Relaxed structures from a DFT study of interstitial P in HfZrO4 (P21)

They can include metastable forms and reference structures, such as a clean host or a free molecule. Learned potentials proposed many of the starting structures, and made any amorphous part.

A periodic cell (Hf16O64PZr16, charge +5), relaxed in r2SCAN:
97
Lattice="-0.0046 0 10.5321 10.0993 0 5.2652 -0.0023 10.1551 5.266" pbc="T T T"
O 2.231 0.473 1.744
Zr 1.409 2.146 2.553
O 2.731 3.488 3.457
O 5.081 1.288 3.843
O 0.03 1.268 3.876
Hf 1.277 4.963 3.926
O 2.592 1.057 4.235
Hf 3.837 2.546 5.129
Hf 1.125 0.12 5.377
O 0.501 5.97 5.83
O 2.126 3.871 5.896
O 2.212 8.316 5.943
O 7.49 3.569 6.329
O 4.913 1.24 6.363
O 10.012 1.239 6.484
P 1.265 4.907 6.642
O 4.78 6.335 6.55
O 4.837 3.757 6.75
O 7.408 0.962 6.881
O 2.393 1.079 6.869
O 7.159 5.901 7.218
O 0.274 4.021 7.407
O 2.18 5.789 7.495
Zr 6.139 2.45 7.733
Zr 6.216 7.637 7.713
Zr 1.19 7.749 7.734
Zr 3.908 10.071 8.018
Zr 1.308 2.223 8.139
Zr 8.582 4.765 8.084
Zr 4.024 5.095 8.251
O 9.995 6.366 8.64
O 7.898 8.369 8.621
O 2.9 8.321 8.661
O 2.787 3.442 8.761
O 7.669 3.154 8.858
O 5.084 1.223 9.046
O 5.285 6.376 9.238
O 0.266 8.945 9.235
O 5.22 8.89 9.284
O 5.237 3.801 9.428
O 2.557 0.938 9.53
O 7.751 0.691 9.634
O 9.888 3.804 9.831
O 7.869 5.806 9.829
O 2.87 5.848 9.987
Hf 8.897 7.531 10.194
Hf 3.901 2.495 10.361
Hf 3.876 7.614 10.4
Hf 8.705 2.343 10.469
Hf 6.207 10.076 10.64
Hf 6.279 5.086 10.803
Hf 1.311 4.849 10.89
O 7.293 8.383 11.197
O 0.167 6.478 11.285
O 2.322 8.658 11.273
O 2.307 3.09 11.384
O 7.46 3.496 11.563
O 4.856 1.212 11.684
O 9.998 1.395 11.832
O 4.899 6.349 11.805
O 9.863 8.761 11.807
O 4.918 8.87 11.902
O 4.932 3.764 12.003
O 7.328 0.89 12.2
O 7.313 5.916 12.461
O 2.215 5.792 12.648
O 0.315 4 12.663
Zr 1.128 7.695 12.802
Zr 6.202 2.465 13.024
Zr 6.284 7.66 12.992
Zr 3.811 10.07 13.198
Zr 8.89 10.141 13.25
Zr 4.085 5.143 13.367
Zr 8.65 4.925 13.606
O 9.955 6.479 13.873
O 2.802 8.419 13.866
O 7.908 8.437 13.866
O 7.703 3.209 14.186
O 10.089 1.152 14.465
O 5.363 6.366 14.464
O 0.191 8.805 14.456
O 5.188 8.886 14.526
O 5.163 3.804 14.717
O 7.709 0.721 14.868
O 2.949 5.924 15.033
O 10.021 3.747 15.173
O 7.846 5.874 15.208
Hf 8.959 7.625 15.512
Hf 3.859 7.614 15.594
Hf 8.677 2.29 15.79
Hf 1.124 10.016 15.876
Hf 6.19 10.058 15.896
Hf 6.169 5.119 16.072
O 7.282 8.403 16.512
O 9.888 8.979 17.052
O 4.871 8.863 17.157
Zr 8.839 10.117 18.504

A periodic cell (Hf16O64PZr16, charge +3), relaxed in r2SCAN:
97
Lattice="-0.0046 0 10.5321 10.0993 0 5.2652 -0.0023 10.1551 5.266" pbc="T T T"
O 2.071 0.57 1.966
Zr 1.203 2.428 2.587
Zr 3.855 0.01 2.798
O 2.879 3.28 3.369
O 0.147 6.331 3.823
O 0.135 1.224 3.914
O 5.206 1.282 3.873
O 0.168 3.778 4.116
O 2.801 0.792 4.541
O 7.892 0.733 4.551
O 2.818 5.86 4.576
Hf 3.859 2.54 5.099
Hf 1.117 5.068 5.34
Hf 6.214 0.025 5.416
O 2.186 8.409 5.922
O 7.301 3.325 5.998
O 2.221 3.382 5.985
O 4.874 6.336 6.435
O 4.85 1.281 6.47
O 9.891 1.285 6.492
O 4.973 3.779 6.611
O 2.143 0.727 7.159
O 7.197 0.698 7.169
O 7.136 5.779 7.22
O 2.321 5.999 7.255
Zr 1.173 7.912 7.625
Zr 6.274 2.486 7.739
Zr 1.19 2.603 7.73
Zr 6.219 7.657 7.736
Zr 4.201 5 7.978
Zr 8.873 0.015 8.089
Zr 3.833 0.064 8.072
Zr 8.823 5.072 8.118
P 1.529 5.19 8.378
O 3.061 3.097 8.517
O 7.929 8.327 8.595
O 7.923 3.227 8.653
O 2.882 8.339 8.657
O 0.419 6.223 8.924
O 0.172 1.301 9.121
O 5.239 1.284 9.164
O 5.142 6.384 9.175
O 5.312 3.839 9.307
O 0.17 8.841 9.308
O 5.244 8.92 9.315
O 0.078 3.827 9.52
O 2.571 5.408 9.584
O 7.857 0.727 9.836
O 2.842 0.752 9.842
O 7.866 5.828 9.864
Hf 3.858 2.541 10.35
Hf 8.88 2.523 10.405
Hf 8.904 7.634 10.351
Hf 3.914 7.747 10.414
Hf 1.127 0.066 10.64
Hf 6.173 0.022 10.704
Hf 6.184 5.103 10.739
Hf 1.152 10.151 10.716
Hf 1.057 4.905 11.061
O 2.172 8.334 11.222
O 7.204 8.347 11.22
O 2.168 3.163 11.309
O 7.221 3.33 11.277
O 4.774 6.375 11.721
O 9.993 6.394 11.701
O 4.8 1.278 11.75
O 9.9 1.278 11.754
O 4.821 3.833 11.915
O 9.822 3.792 11.899
O 4.826 8.928 11.901
O 9.831 8.958 11.862
O 7.176 0.727 12.445
O 2.183 5.81 12.452
O 7.141 5.819 12.469
Zr 6.165 2.539 12.989
Zr 1.164 7.652 13.008
Zr 6.198 7.68 12.996
Zr 8.903 0.032 13.31
Zr 8.751 4.979 13.263
Zr 3.885 5.097 13.367
O 7.882 3.241 13.89
O 7.926 8.317 13.875
O 2.882 8.351 13.858
O 5.242 6.367 14.396
O 5.236 3.827 14.592
O 0.184 8.897 14.571
O 5.233 8.909 14.574
O 7.976 5.846 15.073
Hf 3.871 7.639 15.599
Hf 8.885 2.484 15.672
Hf 8.854 7.66 15.661
Hf 6.279 5.088 15.919
O 7.225 8.365 16.507
O 9.836 6.335 16.993
O 4.841 8.883 17.191
O 9.893 8.889 17.185
O 9.915 3.752 17.393

A periodic cell (Hf16O64PZr16, charge +3), relaxed in r2SCAN:
97
Lattice="-0.0046 0 10.5321 10.0993 0 5.2652 -0.0023 10.1551 5.266" pbc="T T T"
O 2.152 0.724 1.919
Zr 1.195 2.557 2.438
Zr 3.889 0.073 2.727
O 2.92 3.156 3.396
O 0.255 6.364 3.846
O 0.231 1.278 3.869
O 5.236 1.284 3.874
O 0.239 3.833 4.043
O 7.898 0.739 4.528
O 2.913 0.642 4.588
O 2.836 5.837 4.559
Hf 3.863 2.44 5.177
Hf 1.181 0.004 5.424
Hf 6.264 0.01 5.446
Hf 1.157 5.08 5.465
O 2.21 8.385 5.949
O 2.224 3.307 5.987
O 7.262 3.251 5.993
O 4.883 6.339 6.432
O 4.889 1.228 6.498
O 9.888 1.284 6.482
O 4.903 3.779 6.713
O 2.184 0.739 7.164
O 7.237 0.677 7.189
O 2.186 5.823 7.2
O 7.229 5.794 7.222
Zr 1.196 2.535 7.728
Zr 1.182 7.647 7.699
Zr 6.247 7.64 7.717
Zr 6.285 2.52 7.768
Zr 3.926 5.06 7.954
Zr 3.875 0.004 8.066
Zr 8.965 0.034 8.06
Zr 8.943 5.104 8.101
O 2.887 3.32 8.601
O 7.985 3.28 8.631
O 7.979 8.314 8.591
O 2.893 8.389 8.574
O 0.173 1.27 9.121
O 5.22 1.274 9.132
O 0.143 6.333 9.093
O 5.125 6.396 9.109
O 0.087 3.779 9.255
O 5.353 3.781 9.295
O 0.208 8.882 9.317
O 5.315 8.96 9.259
O 2.855 0.754 9.788
O 7.913 0.768 9.807
O 7.944 5.841 9.839
O 2.665 6.004 9.89
Hf 8.986 2.534 10.341
Hf 3.857 2.584 10.333
Hf 8.957 7.661 10.349
Hf 3.894 7.888 10.257
Hf 0.819 5.006 10.613
Hf 6.226 0.03 10.675
Hf 1.191 0.05 10.696
Hf 6.365 4.973 10.653
P 3.472 5.179 10.988
O 2.016 3.115 11.121
O 7.32 3.295 11.248
O 7.264 8.348 11.222
O 2.209 8.377 11.268
O 4.57 6.224 11.563
O 4.853 1.307 11.708
O 9.92 1.278 11.73
O 9.891 6.36 11.723
O 9.934 3.82 11.921
O 4.888 8.839 11.894
O 9.922 8.903 11.901
O 4.974 3.834 12.103
O 2.41 5.4 12.193
O 7.206 0.701 12.431
O 7.109 5.831 12.429
Zr 6.253 2.49 13.04
Zr 1.157 7.73 13.036
Zr 6.302 7.681 13.029
Zr 8.919 0.019 13.298
Zr 8.851 5.087 13.267
Zr 3.984 4.949 13.679
O 7.887 3.287 13.889
O 2.918 8.29 13.858
O 7.961 8.335 13.878
O 5.306 6.352 14.414
O 0.232 8.916 14.558
O 5.259 8.898 14.575
O 5.247 3.77 14.752
O 7.96 5.803 15.121
Hf 8.881 2.483 15.615
Hf 8.933 7.649 15.628
Hf 3.898 7.658 15.641
Hf 6.311 5.068 16.026
O 7.255 8.363 16.482
O 9.969 6.385 17.037
O 9.838 3.839 17.167
O 4.869 8.9 17.17
O 9.92 8.91 17.181

A periodic cell (Hf16O64PZr16, charge +1), relaxed in r2SCAN:
97
Lattice="-0.0046 0 10.5321 10.0993 0 5.2652 -0.0023 10.1551 5.266" pbc="T T T"
P 1.056 0.14 1.51
O 2.295 1.045 2.058
Zr 1.178 2.773 2.583
Zr 3.963 0.032 2.883
O 2.919 3.321 3.42
O 0.149 6.296 3.842
O 5.282 1.294 3.917
O 0.256 1.307 3.962
O 0.187 3.843 4.108
O 2.847 5.845 4.536
O 7.952 0.714 4.596
O 2.902 0.732 4.69
Hf 3.903 2.571 5.125
Hf 1.183 5.12 5.46
O 2.142 8.25 5.848
O 2.219 3.276 6.011
O 7.288 3.266 5.964
O 4.894 1.305 6.493
O 4.837 6.348 6.454
O 9.944 1.306 6.709
O 4.885 3.819 6.664
O 7.206 0.662 7.195
O 2.15 5.823 7.187
O 7.184 5.786 7.186
O 2.116 0.591 7.41
Zr 1.182 2.569 7.746
Zr 6.285 2.579 7.734
Zr 6.178 7.627 7.721
Zr 1.073 7.728 7.675
Zr 4.065 0.089 8.009
Zr 3.835 5.093 8.049
Zr 8.871 5.071 8.065
O 2.904 3.245 8.63
O 7.993 3.208 8.621
O 2.834 8.413 8.596
O 7.818 8.358 8.609
O 0.205 1.218 9.137
O 5.394 1.32 9.15
O 0.152 6.359 9.091
O 5.187 6.373 9.119
O 0.216 3.781 9.322
O 5.26 3.849 9.329
O 5.207 8.915 9.318
O 0.124 8.867 9.388
O 2.833 5.832 9.813
O 7.853 5.779 9.81
O 7.94 0.714 9.905
O 3.15 0.803 9.865
Hf 3.835 7.627 10.326
Hf 8.835 7.575 10.34
Hf 8.949 2.532 10.408
Hf 3.911 2.616 10.404
Hf 6.199 0.023 10.707
Hf 1.168 5.075 10.656
Hf 6.19 5.101 10.71
Hf 1.165 10.137 10.721
Hf 6.269 10.137 10.708
O 2.155 8.306 11.227
O 7.083 8.251 11.159
O 2.22 3.348 11.26
O 7.259 3.292 11.252
O 9.882 6.312 11.703
O 4.799 6.365 11.733
O 4.884 1.321 11.782
O 9.931 1.262 11.778
O 4.88 3.839 11.948
O 9.928 3.798 11.943
O 9.511 8.739 11.875
O 4.817 8.899 11.914
O 7.171 0.712 12.469
O 2.121 5.743 12.452
O 7.184 5.781 12.463
Zr 1.097 7.519 12.891
Zr 6.245 2.581 13.002
Zr 6.208 7.622 12.974
Zr 3.875 5.111 13.334
Zr 8.912 5.086 13.312
Zr 8.901 10.122 13.444
O 7.991 3.197 13.891
O 7.856 8.309 13.925
O 2.769 8.458 13.915
O 5.22 6.371 14.397
O 0.033 8.728 14.392
O 5.273 3.83 14.586
O 5.203 8.92 14.564
Hf 1.568 9.843 14.949
O 7.891 5.777 15.089
Hf 8.944 2.508 15.616
Hf 3.891 7.596 15.634
Hf 8.859 7.598 15.627
Hf 6.224 5.075 15.966
O 7.184 8.352 16.501
O 9.871 6.325 16.969
O 9.899 3.82 17.184
O 4.807 8.915 17.189
O 9.85 8.865 17.154
Zr 8.844 10.141 18.553

A periodic cell (Hf16O64PZr16, charge +1), relaxed in r2SCAN:
97
Lattice="-0.0046 0 10.5321 10.0993 0 5.2652 -0.0023 10.1551 5.266" pbc="T T T"
O 1.861 0.769 1.953
Zr 1.163 2.629 2.51
O 2.879 3.333 3.38
O 0.157 1.322 3.907
O 0.234 6.374 3.864
O 5.146 1.29 4.084
O 0.188 3.851 4.079
P 3.918 0.149 4.184
O 7.872 0.738 4.543
O 2.879 5.798 4.555
O 2.706 1.08 4.719
Hf 3.894 2.782 5.214
Hf 1.168 5.118 5.438
Hf 1.064 0.031 5.517
O 7.213 3.268 5.973
O 2.183 3.373 6.045
O 2.306 8.464 5.976
O 4.879 6.31 6.443
O 9.745 1.327 6.468
O 4.784 1.329 6.555
O 4.883 3.855 6.708
Zr 3.503 9.859 7.038
O 7.175 0.702 7.237
O 2.147 5.814 7.169
O 7.252 5.769 7.17
O 2.099 0.706 7.295
Zr 1.166 7.603 7.747
Zr 6.312 7.602 7.71
Zr 1.158 2.589 7.757
Zr 6.222 2.552 7.774
Zr 3.875 0.006 8.064
Zr 8.944 0.039 8.053
Zr 3.852 5.144 8.086
Zr 8.949 5.124 8.068
O 2.975 8.192 8.452
O 8.089 8.248 8.536
O 2.876 3.248 8.642
O 7.936 3.286 8.622
O 0.14 1.307 9.148
O 5.249 6.329 9.1
O 0.194 6.355 9.116
O 5.207 1.275 9.154
O 0.178 3.832 9.329
O 5.238 3.818 9.335
O 5.626 8.765 9.262
O 0.246 8.925 9.321
O 7.925 0.776 9.816
O 7.916 5.831 9.835
O 2.853 5.857 9.831
O 2.872 0.67 10.02
Hf 8.956 7.624 10.336
Hf 3.966 7.734 10.297
Hf 3.879 2.581 10.361
Hf 8.915 2.587 10.358
Hf 0.98 0.094 10.639
Hf 1.197 5.096 10.694
Hf 6.221 5.1 10.68
Hf 6.239 10.127 10.787
O 7.207 3.257 11.246
O 2.24 8.437 11.204
O 2.199 3.294 11.259
O 7.338 8.373 11.269
O 4.854 1.244 11.71
O 4.875 6.38 11.684
O 9.911 6.38 11.733
O 9.849 1.307 11.775
O 4.852 3.794 11.926
O 9.889 3.837 11.923
O 9.963 8.923 11.899
O 4.936 8.879 11.969
O 2.164 5.81 12.443
O 7.21 5.769 12.439
O 7.159 0.705 12.46
Zr 6.217 2.53 12.979
Zr 1.214 7.649 12.965
Zr 6.295 7.625 12.986
Zr 8.863 0 13.327
Zr 3.869 5.098 13.275
Zr 8.908 5.097 13.319
O 7.905 3.258 13.861
O 2.93 8.294 13.852
O 8.006 8.336 13.863
O 5.257 6.339 14.358
O 5.308 8.888 14.517
O 5.265 3.833 14.583
O 0.224 8.913 14.572
O 7.913 5.839 15.085
Hf 3.956 7.527 15.511
Hf 8.874 2.585 15.62
Hf 8.973 7.63 15.609
Hf 6.295 10.147 15.902
Hf 6.264 5.081 15.968
O 7.371 8.418 16.49
O 9.94 6.385 16.985
O 5.025 8.739 16.962
O 9.907 3.854 17.201
O 9.948 8.922 17.186

A periodic cell (Hf16O64PZr16, atomic moments summing to 0.8 μB), relaxed in r2SCAN:
97
Lattice="-0.0046 0 10.5321 10.0993 0 5.2652 -0.0023 10.1551 5.266" pbc="T T T"
O 2.131 0.714 1.908
Zr 1.153 2.53 2.467
Zr 3.82 0.04 2.803
O 2.88 3.219 3.314
O 5.205 1.284 3.849
O 0.237 1.236 3.904
O 0.249 6.351 3.911
O 0.222 3.806 4.078
O 2.835 0.684 4.575
O 7.883 0.76 4.569
O 2.868 5.774 4.581
Hf 3.817 2.516 5.061
Hf 1.178 5.088 5.478
O 2.104 3.215 5.934
O 7.205 3.273 5.909
O 2.166 8.339 5.96
O 4.854 1.233 6.441
O 9.886 1.278 6.472
O 4.651 3.721 6.509
O 4.884 6.398 6.452
O 7.187 0.628 7.174
O 2.136 0.683 7.196
O 2.168 5.789 7.183
O 7.32 6.033 7.212
Zr 1.154 2.542 7.726
Zr 6.219 2.46 7.654
Zr 6.173 7.838 7.711
Zr 1.168 7.628 7.756
Zr 3.873 5.039 8.032
Zr 8.91 0.03 8.097
P 6.488 4.93 8.161
Zr 9.042 5.012 8.164
O 8.14 2.872 8.518
O 2.854 3.221 8.599
O 2.89 8.322 8.604
O 7.897 8.382 8.656
O 0.166 1.274 9.147
O 5.22 1.252 9.116
O 5.26 6.453 9.141
O 0.17 6.347 9.174
O 0.181 3.817 9.34
O 0.172 8.871 9.346
O 5.204 8.934 9.316
O 5.158 3.768 9.392
O 2.835 0.709 9.833
O 2.864 5.807 9.821
O 7.926 0.649 9.886
O 8.083 5.843 10.014
Hf 3.82 2.515 10.374
Hf 8.93 2.489 10.364
Hf 3.851 7.618 10.373
Hf 8.936 7.639 10.407
Hf 6.185 0.026 10.672
Hf 1.174 5.093 10.7
Hf 1.144 10.137 10.716
Hf 6.22 10.133 10.69
Hf 6.285 5.071 10.753
O 2.175 3.281 11.236
O 7.244 3.254 11.19
O 2.167 8.33 11.232
O 7.222 8.329 11.234
O 4.832 1.295 11.728
O 4.85 6.344 11.728
O 9.877 1.253 11.758
O 9.928 6.381 11.8
O 4.875 3.813 11.942
O 9.889 3.826 11.944
O 4.838 8.868 11.922
O 9.907 8.911 11.954
O 7.153 0.672 12.47
O 2.142 5.782 12.454
O 7.192 5.77 12.507
Zr 6.215 2.537 12.997
Zr 1.154 7.625 13.001
Zr 6.218 7.627 13.008
Zr 8.893 0.017 13.342
Zr 3.852 5.08 13.302
Zr 3.845 10.142 13.32
Zr 8.917 5.088 13.355
O 7.943 3.23 13.852
O 2.881 8.3 13.864
O 7.937 8.298 13.88
O 5.206 6.338 14.383
O 5.232 3.809 14.547
O 0.182 8.896 14.586
O 5.228 8.875 14.589
O 7.854 5.793 15.147
Hf 8.914 2.547 15.623
Hf 3.839 7.608 15.617
Hf 8.89 7.607 15.649
Hf 6.121 5.034 15.919
Hf 1.143 10.151 15.965
O 7.209 8.389 16.498
O 9.892 6.339 17.037
O 9.912 3.819 17.196
O 9.877 8.874 17.207
O 4.791 8.95 17.159

A periodic cell (Hf16O64PZr16, atomic moments summing to 0.8 μB), relaxed in r2SCAN:
97
Lattice="-0.0046 0 10.5321 10.0993 0 5.2652 -0.0023 10.1551 5.266" pbc="T T T"
O 2.119 0.639 1.969
Zr 1.166 2.526 2.466
Zr 3.879 0.037 2.769
O 2.888 3.228 3.316
O 0.2 1.267 3.885
O 5.234 1.29 3.855
O 0.135 6.388 3.935
O 0.208 3.843 4.079
O 7.902 0.766 4.539
O 2.88 0.72 4.576
O 2.824 5.836 4.602
Hf 3.878 2.539 5.096
Hf 1.183 0.015 5.445
Hf 6.254 0.038 5.439
Hf 1.161 5.094 5.465
O 7.244 3.266 5.935
O 2.193 3.285 5.95
O 2.192 8.343 5.976
O 4.872 1.296 6.453
O 9.855 1.258 6.492
O 4.854 6.348 6.452
O 4.865 3.817 6.639
O 2.158 0.742 7.187
O 7.22 0.681 7.19
O 7.161 5.744 7.213
O 2.179 5.768 7.264
Zr 6.282 2.536 7.699
Zr 1.175 2.561 7.73
Zr 6.238 7.616 7.73
Zr 1.203 7.635 7.752
Zr 3.936 5.023 8.034
Zr 8.931 0.01 8.075
Zr 8.886 5.106 8.121
O 2.937 3.203 8.543
O 8.026 3.202 8.58
O 7.954 8.32 8.604
O 2.911 8.355 8.622
O 5.223 1.232 9.102
O 0.186 1.286 9.137
O 5.161 6.387 9.109
O 5.463 3.718 9.201
O 0.168 6.359 9.183
O 0.179 3.832 9.333
O 0.213 8.893 9.334
O 5.294 8.945 9.302
O 2.854 0.671 9.814
O 7.906 0.726 9.836
O 7.865 5.846 9.83
O 2.707 6.016 9.948
Hf 3.879 2.459 10.277
Hf 8.948 2.543 10.357
Hf 8.926 7.64 10.386
Hf 3.929 7.813 10.364
Hf 1.164 0.023 10.728
Hf 6.224 5.034 10.68
Hf 0.934 5.086 10.788
P 3.579 4.899 10.86
O 2.011 2.946 11.166
O 7.299 3.276 11.23
O 7.248 8.386 11.233
O 2.23 8.422 11.278
O 4.85 1.26 11.715
O 9.907 1.285 11.747
O 4.896 6.485 11.711
O 9.905 6.364 11.777
O 9.921 3.826 11.945
O 4.886 8.945 11.919
O 9.924 8.886 11.946
O 4.987 3.768 12.006
O 7.208 0.684 12.449
O 7.199 5.796 12.446
O 1.896 5.791 12.61
Zr 6.28 2.519 13.025
Zr 1.157 7.641 13.046
Zr 6.236 7.636 13.009
Zr 8.926 0.008 13.325
Zr 8.896 5.111 13.325
Zr 3.849 10.152 13.311
Zr 3.792 5.071 13.372
O 7.955 3.266 13.877
O 2.897 8.306 13.871
O 7.957 8.32 13.869
O 5.219 6.348 14.387
O 5.222 3.815 14.614
O 0.182 8.92 14.617
O 5.25 8.878 14.588
O 7.89 5.829 15.095
Hf 8.929 2.533 15.624
Hf 3.875 7.621 15.632
Hf 8.909 7.655 15.622
Hf 6.209 5.086 15.944
Hf 6.217 10.148 15.957
O 7.228 8.345 16.492
O 9.764 6.38 17.046
O 9.849 3.82 17.2
O 4.858 8.88 17.196
O 9.911 8.902 17.188

A periodic cell (Hf16O64PZr16, charge -1), relaxed in r2SCAN:
97
Lattice="-0.0046 0 10.5321 10.0993 0 5.2652 -0.0023 10.1551 5.266" pbc="T T T"
O 2.171 0.713 1.92
Zr 1.257 2.547 2.504
Zr 3.897 0.065 2.814
O 2.947 3.309 3.347
O 0.197 1.312 3.862
O 5.25 1.357 3.874
O 0.21 6.38 3.867
O 0.198 3.851 4.065
O 8.025 0.466 4.528
O 2.861 0.835 4.547
O 2.876 5.864 4.585
Hf 3.935 2.603 5.1
Hf 1.215 0.078 5.435
Hf 1.17 5.13 5.412
Hf 6.279 0.148 5.508
O 7.024 2.254 5.851
O 2.242 3.326 5.949
O 2.171 8.37 5.97
O 9.886 1.24 6.471
O 4.728 1.31 6.541
O 4.678 6.48 6.555
O 4.958 3.881 6.66
O 2.14 0.699 7.208
O 2.11 5.775 7.223
O 6.994 5.937 7.293
O 7.067 0.403 7.419
Zr 6.234 2.5 7.737
Zr 1.232 2.58 7.697
Zr 1.19 7.625 7.747
Zr 6.218 7.735 7.792
Zr 8.876 5.142 8.015
Zr 8.937 0.015 8.07
Zr 3.88 0.06 8.073
Zr 3.842 5.142 8.145
O 7.944 3.257 8.511
O 8.016 8.274 8.549
O 3.004 3.223 8.56
O 2.912 8.373 8.607
O 0.196 1.265 9.105
O 0.102 6.392 9.143
O 5.251 1.335 9.17
O 0.431 3.774 9.18
O 5.2 6.441 9.197
O 0.242 8.952 9.322
O 5.256 3.9 9.352
O 5.261 9.001 9.359
O 7.905 5.839 9.839
O 2.798 5.867 9.835
O 2.867 0.753 9.852
O 7.945 0.775 9.863
Hf 8.941 2.592 10.336
Hf 8.943 7.646 10.346
Hf 3.895 2.603 10.365
Hf 3.894 7.695 10.386
Hf 1.171 0.017 10.699
Hf 6.237 0.074 10.708
Hf 1.082 5.067 10.699
Hf 6.234 5.148 10.722
O 2.238 3.302 11.231
O 7.242 3.311 11.184
O 7.243 8.32 11.212
O 2.218 8.431 11.232
O 9.929 1.348 11.706
O 9.903 6.374 11.731
O 4.861 1.351 11.754
O 4.871 6.423 11.77
O 4.874 3.884 11.939
O 9.922 3.854 11.887
O 4.872 8.945 11.923
O 9.921 8.887 11.937
O 7.188 0.748 12.471
O 2.166 5.816 12.456
O 7.221 5.77 12.53
Zr 6.228 2.611 12.982
Zr 1.195 7.682 13.009
Zr 6.274 7.727 12.988
Zr 8.922 0.018 13.271
Zr 8.972 5.024 13.329
Zr 3.855 5.171 13.31
O 8.031 3.113 13.754
O 8.008 8.313 13.903
O 2.931 8.36 13.866
O 5.194 6.473 14.424
O 5.29 3.914 14.607
O 0.235 8.905 14.575
O 5.272 8.967 14.597
O 7.717 6.033 15.169
Hf 8.878 2.369 15.544
Hf 3.849 7.74 15.619
Hf 8.983 7.781 15.661
Hf 5.936 5.289 16.015
P 8.435 4.78 16.083
O 7.276 8.466 16.519
O 10.017 6.55 17.033
O 4.86 8.981 17.179
O 9.951 8.984 17.164
O 10.037 3.736 17.277

A periodic cell (Hf16O64PZr16, charge -1), relaxed in r2SCAN:
97
Lattice="-0.0046 0 10.5321 10.0993 0 5.2652 -0.0023 10.1551 5.266" pbc="T T T"
O 2.014 0.405 2.105
Zr 1.162 2.527 2.517
Zr 3.871 0.013 2.821
O 2.929 3.102 3.377
O 0.192 1.323 3.911
O 5.254 1.263 3.883
O 0.182 6.412 3.871
O 0.222 3.874 4.045
O 2.86 5.791 4.546
O 2.889 0.72 4.618
Hf 3.887 2.536 5.155
Hf 6.258 0.015 5.421
Hf 1.168 0.063 5.441
Hf 1.175 5.139 5.431
O 2.173 8.304 5.905
O 2.185 3.306 5.952
O 7.28 3.31 5.964
O 4.889 1.266 6.462
O 9.861 1.324 6.52
O 4.823 6.359 6.483
O 4.874 3.823 6.715
O 2.139 0.741 7.207
O 7.234 0.725 7.159
O 2.152 5.785 7.189
O 7.157 5.768 7.232
Zr 1.167 2.608 7.72
Zr 6.286 2.576 7.705
Zr 1.233 7.716 7.708
Zr 6.2 7.617 7.767
Zr 8.927 0.05 8.057
Zr 3.83 5.066 8.108
Zr 8.905 5.14 8.084
O 2.949 3.131 8.522
O 8.01 3.239 8.582
O 2.955 8.34 8.583
O 7.944 8.355 8.601
O 5.325 1.183 9.039
O 0.065 6.509 9.045
O 5.181 6.315 9.149
O 0.225 1.353 9.181
O 5.334 3.751 9.332
O 0.229 3.932 9.309
O 5.258 8.885 9.328
O 0.193 8.959 9.321
O 2.67 6.056 9.727
O 2.962 0.485 9.781
O 7.898 5.832 9.838
O 7.933 0.734 9.85
Hf 3.982 2.279 10.167
Hf 8.957 2.587 10.365
Hf 3.839 7.623 10.365
Hf 8.931 7.658 10.366
Hf 0.906 5.404 10.633
Hf 1.208 0.065 10.749
Hf 6.219 5.038 10.739
O 2.192 2.343 11.23
O 7.33 3.274 11.235
P 2.676 3.983 11.247
O 7.26 8.392 11.22
O 2.189 8.468 11.225
O 4.895 1.283 11.721
O 4.828 6.336 11.71
O 9.923 6.406 11.714
O 9.903 1.351 11.775
O 9.923 3.879 11.909
O 4.886 8.872 11.903
O 9.904 8.928 11.916
O 5.236 3.91 12.202
O 7.231 0.669 12.446
O 7.254 5.88 12.42
O 2.1 6.053 12.406
Zr 6.201 7.614 12.99
Zr 1.157 7.728 13.011
Zr 6.322 2.512 13.091
Zr 3.857 10.093 13.243
Zr 3.806 4.992 13.324
Zr 8.905 5.153 13.278
Zr 8.942 0.059 13.36
O 2.93 8.276 13.828
O 8.001 3.305 13.887
O 7.893 8.393 13.867
O 5.266 6.344 14.402
O 5.252 8.867 14.584
O 0.189 8.977 14.623
O 5.22 3.799 14.716
O 7.898 0.832 15.075
O 7.914 5.842 15.115
Hf 8.983 2.626 15.642
Hf 3.885 7.614 15.601
Hf 8.851 7.743 15.592
Hf 6.202 5.114 15.974
Hf 6.247 10.127 15.966
O 7.187 8.333 16.508
O 9.728 6.516 17.067
O 9.949 3.904 17.151
O 4.852 8.897 17.198
O 9.885 8.992 17.172
